Relaxed surfaces of CdSbSe2Cl (Pnma)

Miller indices refer to the conventional cell with roughly a = 9.8 Å, b = 4.0 Å, c = 13.1 Å. A slab's termination, or an adsorbate's site, needn't be the most stable one. Unless it was free, the lattice is the bulk crystal's, which may come from another functional.

A (101) slab (8 Cd, 8 Cl, 8 Sb and 16 Se atoms), relaxed in r2SCAN+rVV10:
40
Lattice="4.0288 0 0 0 16.1317 0 0 0 29.6912" pbc="T T F"
Cl 1.007 3.634 7.327
Se 3.022 16.116 7.499
Cl 3.022 12.097 8.036
Cd 3.022 2.494 8.476
Cd 1.007 10.794 9.006
Sb 1.007 15.253 9.113
Se 3.022 8.822 9.539
Sb 1.007 6.362 9.753
Se 1.007 1.378 10.385
Se 3.022 4.632 10.364
Se 3.022 14.537 11.468
Se 1.007 11.229 11.633
Sb 3.022 9.386 12.108
Se 1.007 7.134 12.216
Sb 3.022 0.764 12.545
Cd 3.022 5.112 13.091
Cd 1.007 13.463 13.224
Cl 1.007 3.526 13.424
Se 1.007 15.997 14.233
Cl 3.022 12.674 14.716
Cl 1.007 9.66 14.975
Se 3.022 6.337 15.458
Cl 3.022 2.677 16.267
Cd 3.022 8.872 16.467
Cd 1.007 1.09 16.601
Sb 1.007 5.439 17.147
Se 3.022 15.2 17.475
Sb 1.007 12.948 17.583
Se 3.022 11.105 18.058
Se 1.007 7.798 18.223
Se 1.007 1.57 19.327
Se 3.022 4.824 19.306
Sb 3.022 15.973 19.938
Se 1.007 13.512 20.152
Sb 3.022 7.082 20.578
Cd 3.022 11.54 20.685
Cd 1.007 3.709 21.215
Cl 1.007 10.237 21.655
Se 1.007 6.219 22.192
Cl 3.022 2.568 22.364

A (001) slab (4 Cd, 4 Cl, 4 Sb and 8 Se atoms), relaxed in r2SCAN+rVV10:
20
Lattice="4.0288 0 0 0 10.003 0 0 0 26.2977" pbc="T T F"
Se 3.022 7.711 7.627
Cl 1.007 3.935 8.047
Se 1.007 0.692 8.537
Cd 3.022 5.33 8.554
Sb 1.007 8.317 9.419
Sb 3.022 1.763 10.315
Cl 3.022 5.536 11.12
Se 3.022 9.425 11.428
Se 1.007 2.384 12.237
Cd 1.007 4.952 12.942
Cd 1.007 9.954 13.356
Se 1.007 7.386 14.061
Se 3.022 4.423 14.87
Cl 3.022 0.534 15.178
Sb 3.022 6.764 15.983
Sb 1.007 3.315 16.879
Cd 3.022 0.329 17.743
Se 1.007 5.694 17.76
Cl 1.007 8.937 18.251
Se 3.022 2.71 18.671
